Relaxed surfaces of Y2Hf2N3 (R-3m)

Miller indices refer to the conventional cell with roughly a = 3.3 Å, c = 32.4 Å. A slab's termination, or an adsorbate's site, needn't be the most stable one. Unless it was free, the lattice is the bulk crystal's, which may come from another functional.

A (10-17) slab (10 Hf, 15 N and 10 Y atoms), relaxed in r2SCAN:
35
Lattice="3.3423 0 0 -1.6712 12.7675 0 0 0 25.685" pbc="T T F"
N 1.671 0.016 7.869
Y 0 1.875 7.859
N 1.671 3.552 7.891
Hf 1.671 11.438 7.888
Y 0 5.226 7.987
N 1.671 7.164 8.122
Hf 0 8.547 8.337
Hf 1.671 0.096 10.178
N 0 1.639 10.218
Y 1.671 3.381 10.304
N 0 5.108 10.297
Y 1.671 6.777 10.5
N 0 8.601 10.486
Hf 1.671 10.189 10.676
Hf 0 1.605 12.566
N 1.671 3.147 12.726
Y 0 4.906 12.778
N 1.671 6.643 12.843
Y 0 8.38 12.907
N 1.671 10.138 12.959
Hf 0 11.681 13.119
Hf 1.671 3.096 15.009
N 0 4.684 15.199
Y 1.671 6.509 15.185
N 0 8.178 15.388
Y 1.671 9.905 15.381
Hf 0 0.422 15.507
N 0 11.647 15.467
Hf 0 4.738 17.348
N 1.671 6.122 17.563
Y 0 8.059 17.698
N 0 0.502 17.816
Hf 1.671 1.847 17.797
N 1.671 9.734 17.794
Y 0 11.41 17.826

A (1 0 -1 16) slab (14 Hf, 21 N and 14 Y atoms), relaxed in r2SCAN:
49
Lattice="3.3423 0 0 0 18.8604 0 0 0 26.4655" pbc="T T F"
Y 0 12.928 7.571
N 0 5.706 8.214
N 1.671 11.51 8.17
Hf 1.671 0.167 8.43
Hf 1.671 4.598 8.465
N 0 17.691 8.622
Y 0 9.895 8.869
Y 1.671 15.713 9.134
N 1.671 8.369 9.64
N 0 14.03 9.591
Hf 0 6.887 9.91
Hf 0 2.375 10.115
N 1.671 0.862 10.377
Y 1.671 12.385 10.413
Y 0 18.024 11.011
N 0 10.691 11.076
N 1.671 16.369 11.376
Hf 1.671 9.26 11.632
Hf 1.671 4.7 11.678
Y 0 14.761 12.007
N 0 3.225 12.101
Y 1.671 1.548 12.733
N 1.671 13.11 12.725
Hf 0 11.645 13.142
N 0 18.767 13.233
Hf 0 7.028 13.324
N 1.671 5.563 13.74
Y 1.671 17.125 13.732
N 0 15.448 14.364
Y 0 3.912 14.459
Hf 1.671 9.413 14.833
Hf 1.671 13.973 14.788
N 1.671 2.304 15.09
N 0 7.982 15.39
Y 0 0.649 15.454
Y 1.671 6.288 16.052
N 1.671 17.811 16.088
Hf 0 16.298 16.351
Hf 0 11.786 16.555
N 1.671 10.305 16.826
N 0 4.643 16.875
Y 1.671 2.961 17.332
Y 0 8.778 17.597
N 0 0.982 17.844
Hf 1.671 14.075 18.001
Hf 1.671 18.506 18.036
N 1.671 7.163 18.295
N 0 12.967 18.252
Y 0 5.746 18.894

A (1 0 -1 10) slab (10 Hf, 15 N and 10 Y atoms), relaxed in r2SCAN:
35
Lattice="3.3423 0 0 0 14.5082 0 0 0 25.0962" pbc="T T F"
N 1.671 1.793 7.791
Hf 0 3.133 7.883
Y 0 14.216 8.005
N 1.671 12.578 8.159
Y 0 10.869 8.422
N 1.671 9.036 8.735
Hf 0 7.681 8.961
N 0 3.487 9.906
Hf 1.671 5.083 9.971
Y 1.671 1.675 10.235
N 0 14.499 10.272
Y 1.671 12.768 10.583
N 0 11.039 10.759
Hf 1.671 9.495 11.003
Hf 0 6.987 11.985
N 1.671 5.397 12.108
Y 0 3.648 12.361
N 1.671 1.925 12.548
Y 0 0.202 12.735
N 1.671 12.961 12.988
Hf 0 11.371 13.111
Hf 1.671 8.864 14.093
N 0 7.32 14.337
Y 1.671 5.59 14.513
N 0 3.859 14.825
Y 1.671 2.175 14.862
Hf 1.671 13.275 15.125
N 0 0.363 15.19
Hf 0 10.678 16.135
N 1.671 9.322 16.361
Y 0 7.489 16.674
N 1.671 5.78 16.937
Y 0 4.142 17.092
Hf 0 0.717 17.213
N 1.671 2.057 17.305

A (1 0 -1 19) slab (14 Hf, 21 N and 14 Y atoms), relaxed in r2SCAN:
49
Lattice="3.3423 0 0 -1.6712 21.2946 0 0 0 25.5706" pbc="T T F"
Y 0 11.414 7.546
Hf 1.671 17.587 7.972
N 1.671 10.04 8.241
N 0 16.277 8.272
N 0 4.178 8.837
Y 1.671 14.332 8.889
Y 0 8.477 9.064
Hf 1.671 3.102 9.201
Hf 0 20.071 9.419
N 0 12.686 9.469
N 1.671 18.507 9.823
N 1.671 6.998 9.969
Hf 0 5.543 10.387
Y 1.671 11.085 10.416
Y 0 16.809 10.612
Hf 0 1 11.034
N 1.671 15.186 11.065
N 0 9.451 11.208
N 0 20.878 11.448
Hf 1.671 8.085 11.849
Y 0 13.611 11.786
Y 1.671 19.277 12.141
Hf 1.671 3.481 12.36
N 1.671 12.02 12.62
N 0 17.671 12.785
N 0 2.026 12.951
Hf 0 10.566 13.21
Y 1.671 16.064 13.429
Hf 0 5.961 13.722
Y 1.671 0.436 13.785
N 0 14.463 14.122
N 1.671 4.596 14.362
Hf 1.671 13.047 14.536
N 1.671 20.155 14.506
Y 0 18.533 14.958
Y 0 2.962 15.155
Hf 1.671 8.504 15.184
N 0 7.049 15.601
N 1.671 16.834 15.747
N 1.671 1.36 16.101
Hf 0 15.27 16.151
Hf 0 10.945 16.37
Y 1.671 5.57 16.507
N 1.671 9.869 16.734
Y 1.671 21.009 16.682
N 0 4.007 17.33
N 0 19.064 17.299
Hf 1.671 17.755 17.598
Y 1.671 2.633 18.024

A (1 0 -1 13) slab (12 Hf, 18 N and 12 Y atoms), relaxed in r2SCAN:
42
Lattice="3.3423 0 0 -1.6712 16.5748 0 0 0 26.6055" pbc="T T F"
N 0 12.025 7.955
Y 1.671 2.572 8.065
Hf 1.671 10.919 8.1
N 0 1.11 8.511
Y 0 16.02 9.035
Hf 0 8.346 9.444
N 1.671 6.994 9.622
N 1.671 14.444 9.658
Hf 0 12.968 9.793
Y 0 5.131 9.936
N 1.671 3.424 10.204
Y 0 1.745 10.842
Hf 1.671 10.553 11.248
N 1.671 0.012 11.318
N 0 9.031 11.492
Hf 1.671 15.114 11.726
Y 1.671 7.288 11.995
N 0 5.597 12.245
Y 1.671 3.943 12.694
Hf 0 12.698 13.128
N 0 2.227 13.222
N 1.671 11.209 13.383
Hf 1.671 0.737 13.478
Y 0 9.493 13.911
N 1.671 7.838 14.361
Y 0 6.148 14.611
Hf 1.671 14.896 14.88
N 1.671 4.405 15.114
N 0 13.424 15.288
Hf 0 2.882 15.357
Y 1.671 11.69 15.763
N 0 10.011 16.401
Y 1.671 8.304 16.669
Hf 1.671 0.468 16.812
N 1.671 15.566 16.948
N 0 6.442 16.984
Hf 1.671 5.09 17.162
Y 0 13.99 17.571
N 1.671 12.325 18.094
Hf 0 2.516 18.506
Y 0 10.863 18.54
N 1.671 1.41 18.651

A (0001) slab (2 Hf, 3 N and 2 Y atoms), relaxed in r2SCAN with the first 3 atoms held:
7
Lattice="3.3423 0 0 -1.6712 2.8945 0 0 0 24.5896" pbc="T T F"
Y 1.671 0.965 10.456
N 0 0 12.002
Hf 0 1.93 13.168
Y 0 0 7.671
N 0 1.93 8.986
Hf 1.671 0.965 16.052
N 0 0 16.644

A (1 0 -1 13) slab (12 Hf, 18 N and 12 Y atoms), relaxed in r2SCAN with the first 16 atoms held:
42
Lattice="3.3423 0 0 -1.6712 16.5748 0 0 0 26.4136" pbc="T T F"
Y 0 14.927 11.195
Hf 0 7.071 11.434
N 1.671 5.578 11.686
N 1.671 13.187 11.734
Hf 0 11.695 11.986
Y 0 3.838 12.225
N 1.671 2.19 12.656
Y 0 0.543 13.087
Hf 1.671 9.261 13.326
N 0 7.769 13.578
N 0 15.378 13.626
Hf 1.671 13.885 13.878
Y 1.671 6.028 14.117
N 0 4.381 14.548
Y 1.671 2.734 14.979
Hf 0 11.452 15.219
Hf 0 2.73 7.839
N 1.671 1.378 7.947
N 1.671 8.552 8.184
Hf 0 7.423 8.324
Y 1.671 15.981 8.444
N 0 14.396 8.842
Y 1.671 12.743 9.32
Hf 1.671 4.894 9.646
N 0 3.371 9.804
N 0 11.074 9.899
Hf 1.671 9.581 9.981
Y 1.671 1.631 10.383
N 1.671 16.553 10.676
N 0 0.986 15.498
N 1.671 9.956 15.563
Hf 0 16.007 15.675
Y 0 8.246 15.997
N 1.671 6.54 16.627
Y 0 4.866 16.937
Hf 1.671 13.581 16.968
N 1.671 2.904 17.354
N 0 12.254 17.355
Hf 0 1.554 17.479
Y 1.671 10.529 17.849
N 0 8.878 18.346
Y 1.671 7.397 18.779

A (1 0 -1 19) slab (14 Hf, 21 N and 14 Y atoms), relaxed in r2SCAN:
49
Lattice="3.3423 0 0 -1.6712 21.2946 0 0 0 28.2756" pbc="T T F"
Hf 0 2.11 7.864
N 1.671 0.814 8.221
Y 1.671 20.253 9.034
Hf 1.671 4.638 9.2
N 0 3.159 9.656
N 0 18.752 9.685
Y 1.671 17.216 10.451
Y 1.671 1.519 10.561
Hf 0 7.103 10.655
N 1.671 5.701 11.09
N 1.671 21.242 11.117
N 0 15.561 11.273
Hf 1.671 14.348 11.902
Y 0 19.696 11.911
Y 0 4.054 11.968
Hf 1.671 9.66 12.123
N 0 8.227 12.531
N 1.671 18.106 12.631
N 1.671 2.474 12.683
Hf 0 16.687 13.315
Y 0 0.899 13.408
Y 1.671 6.557 13.423
Hf 0 12.128 13.624
N 0 4.984 14.138
N 1.671 10.662 14.055
N 0 20.6 14.221
Hf 1.671 19.134 14.651
Y 1.671 3.41 14.853
Y 0 9.069 14.867
Hf 1.671 14.575 14.961
N 1.671 7.493 15.592
N 0 13.156 15.645
N 0 1.741 15.744
Hf 1.671 0.307 16.152
Y 0 5.913 16.308
Y 1.671 11.566 16.365
Hf 0 16.914 16.373
N 1.671 15.701 17.003
N 1.671 4.266 17.185
N 0 10.02 17.159
Hf 0 2.864 17.621
Y 1.671 8.449 17.715
Y 0 14.046 17.825
N 0 6.808 18.62
N 1.671 12.51 18.59
Hf 1.671 5.329 19.076
Y 0 11.009 19.242
N 1.671 9.154 20.054
Hf 0 7.857 20.411

A (1 0 -1 22) slab (16 Hf, 24 N and 16 Y atoms), relaxed in r2SCAN:
56
Lattice="3.3423 0 0 0 23.8321 0 0 0 29.2096" pbc="T T F"
Hf 0 1.886 7.87
N 1.671 0.609 8.31
Hf 1.671 4.485 9.042
Y 0 22.652 9.231
N 0 3.037 9.596
N 1.671 21.193 9.974
Hf 0 7.004 10.332
Y 1.671 1.464 10.599
Y 0 19.711 10.828
N 1.671 5.64 10.883
N 0 23.765 11.252
Hf 1.671 9.631 11.658
N 1.671 18.112 11.749
Y 0 4.074 11.842
N 0 8.281 12.131
Y 1.671 22.274 12.137
Hf 0 16.94 12.452
N 1.671 2.547 12.666
Hf 0 12.282 12.947
N 0 20.733 12.952
Y 1.671 6.655 13.145
N 1.671 10.882 13.441
Y 0 1.023 13.483
Hf 1.671 19.361 13.719
N 0 5.147 13.963
Hf 1.671 14.838 14.304
Y 0 9.266 14.446
N 1.671 23.32 14.39
Y 1.671 3.625 14.763
N 0 13.403 14.819
Hf 0 21.884 14.905
N 1.671 7.744 15.247
Hf 0 17.361 15.491
Y 1.671 11.868 15.727
N 0 2.009 15.769
Y 0 6.235 16.065
Hf 1.671 0.608 16.263
N 1.671 15.99 16.258
N 0 10.344 16.543
Hf 1.671 19.782 16.758
N 1.671 4.61 17.078
Y 0 14.449 17.072
Y 1.671 8.816 17.367
N 0 18.611 17.46
Hf 0 3.259 17.552
N 1.671 12.958 17.958
N 0 7.251 18.327
Y 1.671 17.012 18.382
Y 0 11.426 18.61
Hf 1.671 5.886 18.877
N 0 15.53 19.235
N 1.671 9.854 19.614
Y 1.671 14.071 19.979
Hf 0 8.405 20.167
N 0 12.282 20.899
Hf 1.671 11.005 21.34

A (1 0 -1 25) slab (18 Hf, 27 N and 18 Y atoms), relaxed in r2SCAN:
63
Lattice="3.3423 0 0 -1.6712 26.4429 0 0 0 29.9231" pbc="T T F"
Hf 0 1.704 7.878
N 1.671 0.452 8.379
Hf 1.671 4.35 8.921
Y 1.671 25.154 9.385
N 0 2.938 9.547
Hf 0 6.929 10.084
N 0 23.735 10.199
Y 1.671 1.417 10.627
N 1.671 5.592 10.702
Y 1.671 22.298 11.123
Hf 1.671 9.586 11.266
N 1.671 26.365 11.351
Y 0 4.081 11.742
N 0 8.27 11.833
N 0 20.749 12.122
Y 0 24.922 12.307
Hf 0 12.285 12.43
N 1.671 2.6 12.64
Y 1.671 6.719 12.908
Hf 1.671 19.613 12.88
N 1.671 10.958 12.973
N 1.671 23.424 13.194
Y 0 1.12 13.53
Hf 1.671 15 13.596
N 0 5.255 13.813
Hf 0 22.093 14.027
Y 0 9.385 14.08
N 0 13.624 14.154
N 0 26.077 14.507
Y 1.671 3.778 14.684
Hf 0 17.615 14.833
N 1.671 7.921 14.962
Hf 1.671 24.67 15.09
Y 1.671 12.064 15.239
N 1.671 16.209 15.416
N 0 2.219 15.769
Y 0 6.457 15.843
Hf 1.671 20.192 15.896
N 0 10.588 16.11
Hf 1.671 0.842 16.327
Y 0 14.722 16.393
N 0 18.862 16.729
N 1.671 4.885 16.95
Y 1.671 9.124 17.015
Hf 0 22.672 17.043
N 1.671 13.242 17.283
Hf 0 3.557 17.493
Y 1.671 17.364 17.616
N 1.671 21.537 17.801
N 0 7.573 18.09
Y 0 11.761 18.181
N 0 15.92 18.572
Hf 1.671 6.256 18.657
Y 0 19.987 18.8
N 1.671 10.25 19.221
Y 1.671 14.425 19.296
N 1.671 18.55 19.724
Hf 0 8.913 19.839
N 0 12.905 20.376
Y 0 17.131 20.538
Hf 1.671 11.492 21.002
N 1.671 15.39 21.544
Hf 0 14.138 22.045
